Relaxed structures from a DFT study of a Si dangling bond (backed by two N and one O) near the interface of SiO2 on Si3N4

They can include metastable forms and reference structures, such as a clean host or a free molecule. Learned potentials proposed many of the starting structures, and made any amorphous part.

A periodic cell (H10N81O75Si97, charge +1), relaxed in HSE06:
263
Lattice="11.3 0 0 0 11.3 0 0.0291 0.0511 25.4063" pbc="T T T"
O 6.287 10.23 0.119
Si 6.806 8.691 0.195
N 1.762 6.568 0.341
Si 3.17 9.8 0.289
O 9.02 5.914 0.355
N 10.674 7.972 0.444
O 10.207 10.708 0.443
O 4.926 5.997 0.751
N 4.145 8.44 0.806
N 1.618 9.364 0.868
Si 6.06 4.89 1.045
Si 1.134 2.1 1.112
O 11.116 3.117 1.091
N 3.74 11.216 1.068
Si 3.44 3.905 1.297
Si 5.471 10.982 1.255
N 8.287 3.223 1.379
Si 9.998 6.68 1.379
N 6.217 1.127 1.593
O 2.556 2.594 1.688
N 5.047 3.592 1.691
N 6.599 8.065 1.805
Si 9.797 2.731 1.89
Si 7.687 1.727 2.043
N 11.218 5.617 2.01
Si 1.537 6.237 1.965
Si 10.549 11.221 1.953
N 9.265 1.077 2.194
N 0.595 0.998 2.286
N 2.693 5.029 2.326
N 7.006 5.411 2.401
Si 5.001 8.491 2.359
Si 1.278 9.272 2.577
Si 5.442 2.243 2.71
N 5.179 10.132 2.776
Si 7.87 4.061 2.896
Si 7.365 7.025 2.911
N 9.129 7.16 2.865
H 10.251 9.12 2.93
N 10.955 9.85 2.881
Si 3.728 11.086 2.862
N 1.483 7.625 3.096
N 6.971 2.659 3.424
N 9.581 3.776 3.497
Si 11.067 4.722 3.456
H 3.654 6.933 3.473
N 2.359 10.265 3.495
N 4.266 1.321 3.61
N 4.427 7.544 3.691
N 0.901 3.482 3.776
Si 2.417 4.286 3.842
Si 0.722 1.751 3.938
H 9.722 1.383 3.97
Si 9.665 6.727 4.466
N 10.494 1.386 4.622
N 11.18 6.034 4.635
N 6.858 7.321 4.572
N 2.446 5.707 4.728
Si 1.382 6.967 4.737
N 8.473 5.402 4.929
N 1.969 1.163 4.966
N 3.446 3.545 4.985
Si 3.539 1.882 5.121
Si 1.92 10.723 5.122
H 7.403 2.425 5.181
Si 5.267 7.199 5.156
Si 9.109 3.886 5.414
N 0.369 10.36 5.691
Si 10.33 0.245 5.831
N 9.261 7.651 5.847
N 8.086 2.64 5.915
Si 7.808 6.685 5.861
Si 3.325 5 5.963
N 4.895 5.646 6.001
N 1.884 7.696 6.238
N 3.126 10.116 6.207
N 8.963 10.596 6.257
H 10.801 5.045 6.363
H 5.597 10.649 6.384
N 10.178 4.293 6.628
N 5.108 8.244 6.556
N 4.219 1.511 6.665
Si 3.398 8.506 6.811
Si 9.312 8.99 6.886
Si 4.33 11.104 6.947
N 7.049 6.457 7.349
N 10.755 0.766 7.364
N 2.304 5.146 7.366
Si 5.817 5.208 7.411
Si 0.387 10.558 7.407
Si 7.508 2.426 7.528
N 6.104 3.487 7.618
N 7.737 9.087 7.729
Si 8.021 10.824 7.744
Si 1.867 6.769 7.759
Si 6.38 8.059 7.836
N 6.84 0.81 7.894
N 10.779 9.196 7.937
N 1.676 0.148 8.124
Si 4.713 2.507 8.08
N 0.627 3.102 8.217
Si 10.296 3.737 8.222
N 3.214 7.656 8.327
Si 0.584 1.437 8.414
N 8.976 2.65 8.46
Si 1.989 4.02 8.616
N 4.254 10.798 8.669
N 4.937 5.488 8.827
N 3.302 3.048 8.865
N 0.621 6.902 8.947
Si 5.701 0.32 9.218
N 8.92 11.096 9.175
Si 0.26 8.548 9.308
Si 4.346 6.964 9.436
N 5.681 8.074 9.447
Si 2.632 10.918 9.424
Si 9.454 1.395 9.554
N 10.26 4.804 9.557
H 5.306 4.927 9.585
N 5.13 1.811 9.684
N 1.711 9.505 9.851
N 11.133 1.227 9.96
H 9.395 4.804 10.078
N 1.735 4.773 10.15
Si 0.277 5.687 10.202
N 6.508 10.593 10.267
Si 3.6 2.252 10.404
N 2.445 0.949 10.643
Si 8.089 11.13 10.665
Si 5.918 9.084 10.828
N 8.482 1.528 10.943
N 10.93 8.636 10.894
N 3.897 6.441 11.017
H 8.831 6.988 11.034
Si 2.957 4.973 11.339
Si 0.683 0.818 11.369
Si 1.203 9.169 11.458
N 3.697 3.43 11.696
N 11.199 6.204 11.831
Si 9.998 7.489 11.773
O 7.098 8.704 11.905
N 4.513 9.119 11.881
N 8.741 10.723 12.22
Si 3.799 7.59 12.302
N 0.982 10.637 12.258
N 2.072 7.97 12.378
Si 9.114 1.139 12.468
N 10.82 1.557 12.576
O 2.263 5.375 12.762
O 5.616 4.697 12.944
Si 1.187 6.575 12.925
Si 7.476 9.9 12.99
N 6.124 11.022 12.997
Si 4.541 3.491 13.255
N 9.63 8.114 13.323
Si 4.651 10.199 13.281
H 10.213 8.915 13.537
O 3.303 11.081 13.472
O 8.058 1.618 13.627
O 5.42 2.193 13.57
N 4.674 7.015 13.743
Si 1.746 10.715 13.778
Si 6.535 1.108 13.923
Si 6.024 5.922 13.922
O 7.469 6.713 13.893
Si 0.139 1.85 14.123
O 1.174 3.077 14.21
O 0.87 6.858 14.499
Si 8.424 7.902 14.523
O 0.985 0.552 14.594
O 3.603 3.687 14.605
N 7.59 9.409 14.637
O 1.549 9.397 14.655
N 4.874 9.514 14.865
O 10.254 2.082 15.17
Si 4.538 7.892 15.229
O 6.205 5.131 15.335
O 6.423 0.499 15.435
Si 2.245 3.276 15.425
Si 1.556 8 15.448
Si 6.3 10.165 15.611
O 3.073 7.608 15.824
O 9.112 7.738 15.971
O 2.406 1.87 16.267
O 5.657 7.383 16.312
O 1.55 4.374 16.45
Si 6.338 5.951 16.719
Si 10.238 1.962 16.773
O 10.515 5.795 16.845
O 0.835 8.233 16.865
O 8.739 1.56 17.142
O 6.13 9.96 17.222
O 0.072 0.935 17.268
O 7.827 6.078 17.348
Si 9.301 6.775 17.253
Si 1.678 0.885 17.387
Si 0.223 4.654 17.384
O 10.596 3.351 17.47
O 1.964 10.566 17.492
O 5.458 5.131 17.756
Si 1.217 9.238 18.092
O 4.645 2.805 18.433
Si 7.953 1.793 18.521
O 7.247 3.248 18.578
Si 5.817 10.772 18.596
O 6.829 0.693 18.677
Si 5.781 3.913 18.75
O 9.656 7.497 18.677
O 11.096 9.67 18.744
O 4.369 0.171 18.77
O 2.237 1.558 18.753
O 0.593 5.049 18.893
Si 3.797 1.637 19.167
O 2.093 8.384 19.184
Si 9.967 8.839 19.555
O 9.026 1.514 19.688
O 8.549 9.574 19.76
O 6.021 9.836 19.909
O 5.733 4.624 20.194
O 3.813 6.551 20.23
Si 0.709 4.962 20.494
Si 2.482 7.461 20.472
O 3.863 2.079 20.722
O 1.803 3.806 20.771
Si 7.353 9.847 20.829
O 1.281 6.438 20.911
Si 4.818 5.6 21.093
O 10.563 8.779 21.085
Si 8.934 1.009 21.216
O 10.615 4.549 21.273
Si 3.097 3.234 21.546
O 7.648 11.326 21.474
O 10.222 0.109 21.587
O 2.843 8.455 21.716
O 8.905 2.42 22.015
O 3.975 4.529 21.98
O 5.765 6.526 21.998
O 7.24 8.721 21.993
Si 10.824 10.018 22.126
O 1.109 10.309 22.328
Si 9.98 3.564 22.435
O 2.604 2.502 22.882
Si 6.771 7.429 22.864
Si 2.156 9.241 22.933
O 11.212 2.702 23.011
O 8.05 6.537 23.315
O 10.162 9.608 23.547
Si 1.32 2.995 23.692
O 9.263 4.348 23.658
O 1.356 4.676 23.768
O 1.223 8.21 23.782
O 3.599 6.608 23.982
O 3.176 9.867 24.049
Si 8.313 5.386 24.43
N 6.033 7.855 24.362
Si 2.462 5.572 24.561
O 1.368 1.968 24.956
O 6.899 4.807 25.033
Si 4.629 7.242 25.097
Si 9.878 9.356 25.101
O 3.279 4.305 25.166
O 8.375 8.876 25.264
Si 1.024 8.079 25.369

A periodic cell (H10N81O75Si97, net moment 1 μB), relaxed in HSE06:
263
Lattice="11.3 0 0 0 11.3 0 0.0291 0.0511 25.4063" pbc="T T T"
O 6.302 10.148 0.137
Si 6.867 8.629 0.243
Si 3.218 9.733 0.308
O 10.505 10.589 0.311
O 9.011 5.902 0.365
N 1.794 6.478 0.354
N 10.719 7.873 0.436
Si 9.66 2.286 0.676
O 4.995 5.927 0.798
N 4.195 8.373 0.814
N 1.68 9.271 0.879
O 11.108 2.992 0.975
Si 1.166 2.043 1.076
Si 6.13 4.807 1.09
N 3.78 11.15 1.088
N 8.311 3.111 1.292
Si 3.486 3.844 1.337
Si 5.512 10.918 1.282
Si 10.011 6.623 1.413
N 6.272 1.046 1.613
O 2.571 2.551 1.697
N 5.095 3.523 1.733
N 9.27 0.881 1.804
N 6.628 7.97 1.829
Si 10.629 11.138 1.866
N 11.206 5.523 2.014
Si 1.526 6.144 1.976
Si 7.784 1.609 2.056
N 0.681 0.893 2.214
N 2.716 4.973 2.344
N 7.114 5.292 2.434
Si 5.035 8.425 2.375
Si 1.306 9.203 2.575
Si 5.527 2.161 2.723
Si 8.04 3.904 2.807
N 10.985 9.786 2.844
N 5.209 10.064 2.799
N 9.15 7.117 2.899
H 10.273 9.07 2.937
Si 3.76 11.027 2.883
Si 7.396 6.932 2.955
N 1.476 7.554 3.084
N 7.087 2.55 3.403
Si 10.982 4.625 3.462
H 3.619 6.903 3.47
N 2.387 10.191 3.51
N 4.315 1.271 3.633
N 0.875 3.429 3.746
N 9.493 3.854 3.742
N 4.405 7.494 3.687
Si 0.707 1.697 3.829
Si 2.379 4.242 3.851
H 9.729 1.884 4.103
N 10.461 1.281 4.442
Si 9.654 6.722 4.534
N 11.16 6.002 4.648
N 6.822 7.385 4.579
N 2.412 5.669 4.734
Si 1.343 6.923 4.727
N 1.961 1.144 4.899
N 3.43 3.527 4.994
Si 3.526 1.863 5.103
N 8.434 5.56 5.109
Si 1.893 10.719 5.096
H 7.42 2.46 5.199
Si 5.24 7.208 5.157
Si 9.027 4.027 5.458
N 0.325 10.413 5.668
Si 10.281 0.308 5.775
N 9.261 7.781 5.844
Si 7.782 6.852 5.919
N 8.062 2.714 5.958
Si 3.308 4.99 5.959
N 4.868 5.666 6.016
N 1.858 7.697 6.215
N 3.068 10.142 6.238
N 8.918 10.681 6.271
H 10.838 5.013 6.371
H 5.55 10.668 6.421
N 5.061 8.274 6.552
N 4.176 1.532 6.681
N 10.167 4.311 6.657
Si 3.353 8.523 6.797
Si 9.291 9.085 6.891
Si 4.278 11.13 6.968
N 10.729 0.85 7.312
N 2.284 5.168 7.372
Si 5.792 5.271 7.428
N 7 6.555 7.393
Si 0.352 10.638 7.375
Si 7.467 2.489 7.548
N 6.062 3.543 7.647
Si 1.834 6.79 7.742
N 7.69 9.162 7.732
Si 7.976 10.895 7.743
Si 6.324 8.135 7.846
N 6.793 0.87 7.912
N 10.756 9.283 7.946
N 1.628 0.207 8.137
Si 4.677 2.545 8.083
Si 10.253 3.794 8.245
N 0.586 3.156 8.268
N 3.168 7.69 8.325
Si 0.53 1.493 8.406
N 8.927 2.714 8.502
Si 1.958 4.062 8.627
N 4.212 10.843 8.694
N 4.906 5.541 8.846
N 3.266 3.085 8.877
N 0.586 6.949 8.937
Si 5.66 0.369 9.23
N 8.874 11.161 9.181
Si 0.239 8.603 9.294
Si 4.301 7.014 9.437
Si 2.59 10.969 9.427
N 5.62 8.145 9.459
Si 9.408 1.456 9.576
N 10.223 4.858 9.588
H 5.278 4.982 9.604
N 5.092 1.857 9.703
N 1.69 9.547 9.858
N 11.087 1.264 9.964
H 9.377 4.832 10.136
N 1.711 4.831 10.159
Si 0.249 5.74 10.199
N 6.466 10.648 10.291
Si 3.562 2.294 10.41
N 2.406 0.992 10.661
Si 8.051 11.18 10.671
Si 5.873 9.137 10.837
N 10.906 8.679 10.885
N 8.441 1.575 10.972
N 3.867 6.49 11.028
H 8.802 7.036 11.034
Si 2.929 5.02 11.344
Si 0.651 0.856 11.364
Si 1.175 9.209 11.456
N 3.666 3.473 11.706
N 11.172 6.252 11.835
Si 9.975 7.536 11.763
O 7.056 8.744 11.913
N 4.479 9.166 11.906
N 8.709 10.758 12.224
Si 3.768 7.634 12.31
N 0.951 10.673 12.266
N 2.042 8.014 12.391
Si 9.084 1.17 12.482
N 10.789 1.59 12.588
O 2.237 5.418 12.772
O 5.598 4.734 12.934
Si 1.157 6.617 12.927
Si 7.445 9.936 12.992
N 6.094 11.059 13.024
Si 4.522 3.53 13.251
N 9.611 8.162 13.313
Si 4.621 10.236 13.305
H 10.18 8.977 13.515
O 3.272 11.114 13.505
O 5.406 2.237 13.586
O 8.039 1.642 13.658
N 4.659 7.052 13.747
Si 1.711 10.743 13.785
Si 6.511 1.143 13.944
Si 6.009 5.96 13.909
O 7.455 6.75 13.885
Si 0.115 1.877 14.13
O 1.166 3.092 14.211
O 0.843 6.886 14.506
Si 8.412 7.938 14.512
O 0.945 0.572 14.608
O 3.589 3.726 14.608
N 7.574 9.44 14.641
O 1.519 9.427 14.67
N 4.857 9.544 14.889
O 10.243 2.124 15.191
Si 4.524 7.918 15.236
O 6.199 5.161 15.317
Si 2.238 3.291 15.424
Si 1.537 8.024 15.45
O 6.4 0.53 15.457
Si 6.292 10.192 15.621
O 3.056 7.632 15.821
O 9.113 7.755 15.953
O 2.418 1.877 16.251
O 5.636 7.397 16.323
O 1.535 4.369 16.464
Si 6.334 5.967 16.707
Si 10.241 1.974 16.792
O 10.507 5.797 16.833
O 0.829 8.241 16.876
O 8.755 1.536 17.173
Si 9.3 6.789 17.232
O 6.161 9.968 17.233
O 0.09 0.96 17.273
O 7.825 6.097 17.329
Si 1.695 0.894 17.377
Si 0.209 4.662 17.397
O 10.577 3.362 17.503
O 1.971 10.573 17.489
O 5.477 5.122 17.742
Si 1.222 9.248 18.098
O 4.689 2.791 18.389
Si 7.978 1.784 18.555
O 7.281 3.246 18.593
Si 5.842 10.766 18.613
O 6.843 0.695 18.713
O 2.272 1.565 18.735
Si 5.808 3.909 18.738
O 9.658 7.51 18.651
O 11.095 9.691 18.73
O 4.389 0.16 18.759
O 0.574 5.069 18.902
Si 3.835 1.637 19.138
O 2.094 8.393 19.192
Si 9.98 8.84 19.541
O 9.049 1.498 19.721
O 8.563 9.57 19.776
O 6.04 9.829 19.925
O 5.745 4.626 20.176
O 3.833 6.559 20.217
Si 0.732 4.955 20.502
Si 2.499 7.462 20.477
O 3.922 2.097 20.682
O 1.84 3.801 20.726
O 1.308 6.428 20.915
Si 7.37 9.832 20.855
O 10.607 8.738 21.047
Si 4.838 5.607 21.084
Si 8.966 0.979 21.25
O 10.656 4.525 21.301
Si 3.132 3.233 21.513
O 7.664 11.313 21.496
O 10.236 0.05 21.607
O 2.866 8.446 21.722
O 8.961 2.389 22.048
O 3.995 4.531 21.96
O 5.789 6.525 21.986
O 7.264 8.699 22.006
Si 10.835 9.947 22.134
O 1.111 10.255 22.368
Si 10.036 3.535 22.472
O 2.651 2.457 22.82
Si 6.808 7.395 22.878
O 11.274 2.676 23.032
Si 2.182 9.201 22.966
O 8.086 6.479 23.282
O 10.125 9.448 23.493
Si 1.404 2.943 23.692
O 9.315 4.316 23.697
O 1.453 4.62 23.754
O 1.271 8.145 23.799
O 3.673 6.545 24.017
O 3.214 9.825 24.062
Si 8.329 5.361 24.443
N 6.111 7.785 24.395
Si 2.537 5.506 24.591
O 1.508 1.899 24.925
O 6.919 4.769 25.028
Si 4.704 7.168 25.14
Si 9.958 9.268 25.084
O 3.349 4.24 25.196
Si 1.074 7.995 25.39
O 8.44 8.889 25.357

A periodic cell (H10N81O75Si97, charge -1), relaxed in HSE06:
263
Lattice="11.3 0 0 0 11.3 0 0.0291 0.0511 25.4063" pbc="T T T"
O 6.319 10.125 0.137
Si 9.667 2.426 0.219
Si 6.861 8.603 0.242
N 1.789 6.488 0.341
Si 3.232 9.736 0.303
O 9.036 5.894 0.358
N 10.715 7.893 0.445
O 10.339 10.618 0.427
O 11.094 3.13 0.821
O 5.003 5.91 0.766
N 4.193 8.364 0.816
N 1.681 9.289 0.853
Si 1.03 2.073 1.052
Si 6.107 4.777 1.089
N 3.804 11.147 1.071
N 8.472 2.92 1.343
Si 3.438 3.789 1.329
Si 5.546 10.932 1.272
Si 10.018 6.635 1.421
N 6.278 1.074 1.556
O 2.48 2.523 1.668
N 5.06 3.509 1.714
N 6.627 7.929 1.823
N 11.223 5.559 2.018
Si 1.545 6.151 1.967
Si 10.435 11.109 2.012
Si 7.85 1.449 2.124
N 0.462 0.989 2.233
N 2.719 4.962 2.328
N 7.151 5.228 2.391
Si 5.052 8.432 2.374
N 8.936 0.302 2.48
Si 1.328 9.212 2.558
Si 5.56 2.158 2.685
Si 8.085 3.816 2.76
N 5.228 10.07 2.786
Si 7.399 6.874 2.938
N 9.143 7.089 2.904
N 11.044 9.753 2.885
Si 3.783 11.043 2.864
N 1.534 7.56 3.071
H 10.336 9.056 3.072
N 7.087 2.538 3.39
Si 10.983 4.648 3.451
H 3.555 7.022 3.488
N 2.398 10.227 3.484
N 4.319 1.284 3.613
N 9.504 3.898 3.726
N 4.411 7.511 3.689
H 9.696 1.225 3.822
Si 0.636 1.75 3.842
N 0.878 3.469 3.756
Si 2.383 4.261 3.846
N 10.423 1.393 4.542
Si 9.651 6.712 4.543
N 11.173 6.032 4.649
N 6.82 7.331 4.567
N 2.427 5.687 4.731
Si 1.353 6.938 4.713
N 1.938 1.173 4.881
N 3.43 3.537 4.991
Si 3.518 1.872 5.073
Si 1.884 10.748 5.069
H 7.416 2.458 5.172
N 8.465 5.546 5.159
Si 5.241 7.201 5.15
Si 9.05 3.985 5.425
N 0.336 10.413 5.686
Si 10.291 0.327 5.794
N 9.245 7.793 5.843
Si 7.782 6.836 5.922
N 8.035 2.724 5.952
Si 3.309 4.993 5.954
N 4.864 5.671 6.029
N 1.867 7.709 6.21
N 3.07 10.159 6.218
H 10.895 4.936 6.321
N 8.93 10.692 6.287
H 5.553 10.681 6.422
N 5.066 8.281 6.545
N 10.215 4.245 6.617
N 4.168 1.544 6.671
Si 3.357 8.541 6.78
Si 9.289 9.091 6.888
Si 4.275 11.143 6.953
N 10.739 0.847 7.339
N 2.283 5.176 7.372
Si 5.79 5.277 7.433
N 6.995 6.563 7.403
Si 0.364 10.636 7.38
Si 7.465 2.499 7.534
N 6.059 3.551 7.663
Si 1.841 6.803 7.731
N 7.689 9.172 7.742
Si 7.98 10.903 7.74
Si 6.324 8.145 7.838
N 6.795 0.876 7.917
N 10.758 9.286 7.957
N 1.64 0.206 8.148
Si 4.675 2.548 8.073
Si 10.264 3.788 8.217
N 0.599 3.153 8.288
N 3.172 7.706 8.319
Si 0.544 1.491 8.418
N 8.928 2.721 8.498
Si 1.964 4.07 8.626
N 4.217 10.847 8.688
N 3.272 3.095 8.881
N 4.902 5.551 8.853
N 0.601 6.959 8.943
Si 5.663 0.375 9.222
N 8.873 11.169 9.186
Si 0.247 8.609 9.295
Si 4.3 7.028 9.431
Si 2.604 10.97 9.429
N 5.619 8.157 9.46
Si 9.413 1.464 9.567
N 10.231 4.865 9.561
H 5.274 4.993 9.611
N 5.092 1.859 9.703
N 1.7 9.552 9.87
N 11.091 1.266 9.975
H 9.366 4.869 10.078
N 1.713 4.835 10.163
Si 0.252 5.744 10.188
N 6.463 10.662 10.301
Si 3.568 2.3 10.407
N 2.414 0.996 10.671
Si 8.049 11.193 10.669
Si 5.873 9.147 10.833
N 10.913 8.686 10.892
N 8.448 1.587 10.973
N 3.867 6.501 11.029
H 8.804 7.046 11.038
Si 2.932 5.029 11.341
Si 0.659 0.86 11.366
Si 1.179 9.215 11.461
N 3.673 3.482 11.708
N 11.174 6.254 11.832
Si 9.982 7.542 11.763
O 7.051 8.751 11.918
N 4.48 9.174 11.913
N 8.707 10.767 12.226
Si 3.769 7.641 12.311
N 0.953 10.679 12.275
N 2.044 8.021 12.402
Si 9.087 1.177 12.48
N 10.792 1.592 12.596
O 2.241 5.424 12.774
O 5.608 4.742 12.94
Si 1.158 6.62 12.925
Si 7.444 9.945 12.992
N 6.093 11.066 13.033
Si 4.527 3.538 13.248
N 9.618 8.168 13.317
Si 4.621 10.242 13.31
H 10.18 8.99 13.509
O 3.273 11.12 13.52
O 5.411 2.247 13.594
O 8.043 1.647 13.662
N 4.664 7.057 13.752
Si 1.711 10.748 13.791
Si 6.515 1.151 13.949
Si 6.016 5.969 13.912
O 7.462 6.76 13.891
Si 0.118 1.881 14.132
O 1.175 3.092 14.207
O 0.843 6.888 14.507
Si 8.419 7.949 14.517
O 0.944 0.576 14.62
O 3.595 3.734 14.611
N 7.578 9.449 14.644
O 1.516 9.434 14.678
N 4.859 9.549 14.895
O 10.252 2.143 15.198
Si 4.525 7.923 15.24
O 6.213 5.172 15.321
Si 2.242 3.297 15.421
O 6.403 0.538 15.463
Si 1.535 8.027 15.451
Si 6.294 10.199 15.624
O 3.054 7.637 15.823
O 9.115 7.766 15.962
O 2.421 1.886 16.254
O 5.632 7.4 16.332
O 1.533 4.377 16.456
Si 6.338 5.975 16.714
Si 10.246 1.987 16.797
O 10.507 5.807 16.844
O 0.828 8.248 16.878
O 8.759 1.548 17.172
Si 9.304 6.805 17.246
O 6.161 9.973 17.237
O 0.093 0.97 17.278
O 7.827 6.115 17.342
Si 1.698 0.901 17.379
Si 0.215 4.672 17.4
O 10.581 3.374 17.511
O 1.97 10.579 17.489
O 5.483 5.118 17.739
Si 1.225 9.252 18.103
O 4.695 2.79 18.394
Si 7.984 1.786 18.559
O 7.288 3.249 18.597
Si 5.845 10.771 18.62
O 6.843 0.704 18.706
O 2.276 1.57 18.737
Si 5.814 3.909 18.742
O 9.667 7.523 18.666
O 11.106 9.693 18.75
O 4.391 0.163 18.769
O 0.599 5.077 18.898
Si 3.837 1.641 19.149
O 2.107 8.397 19.185
Si 9.986 8.852 19.569
O 9.057 1.487 19.716
O 8.565 9.579 19.778
O 6.048 9.839 19.933
O 5.75 4.631 20.175
O 3.831 6.554 20.205
Si 0.741 4.966 20.503
Si 2.507 7.468 20.477
O 3.919 2.104 20.689
O 1.847 3.811 20.732
O 1.309 6.443 20.909
Si 7.378 9.84 20.867
Si 4.838 5.612 21.082
O 10.595 8.761 21.08
Si 8.975 0.993 21.258
O 10.648 4.554 21.277
Si 3.13 3.238 21.532
O 7.672 11.325 21.499
O 10.246 0.07 21.614
O 2.877 8.452 21.715
O 8.959 2.425 22.017
O 4.004 4.534 21.959
O 5.788 6.545 21.961
O 7.273 8.702 22.01
Si 10.848 9.975 22.17
O 1.134 10.266 22.353
Si 10.051 3.551 22.452
O 2.664 2.46 22.838
O 11.306 2.687 22.947
Si 6.798 7.399 22.883
Si 2.191 9.203 22.967
O 8.063 6.459 23.276
O 10.166 9.517 23.547
Si 1.398 2.926 23.705
O 9.347 4.34 23.691
O 1.442 4.612 23.742
O 1.268 8.151 23.785
O 3.661 6.53 24.006
O 3.235 9.816 24.051
N 6.085 7.777 24.384
Si 8.331 5.364 24.451
Si 2.52 5.498 24.592
O 1.458 1.85 24.911
O 6.957 4.706 25.05
Si 4.686 7.16 25.136
Si 9.923 9.298 25.134
O 3.321 4.224 25.191
O 8.42 8.792 25.271
Si 1.064 8.009 25.382
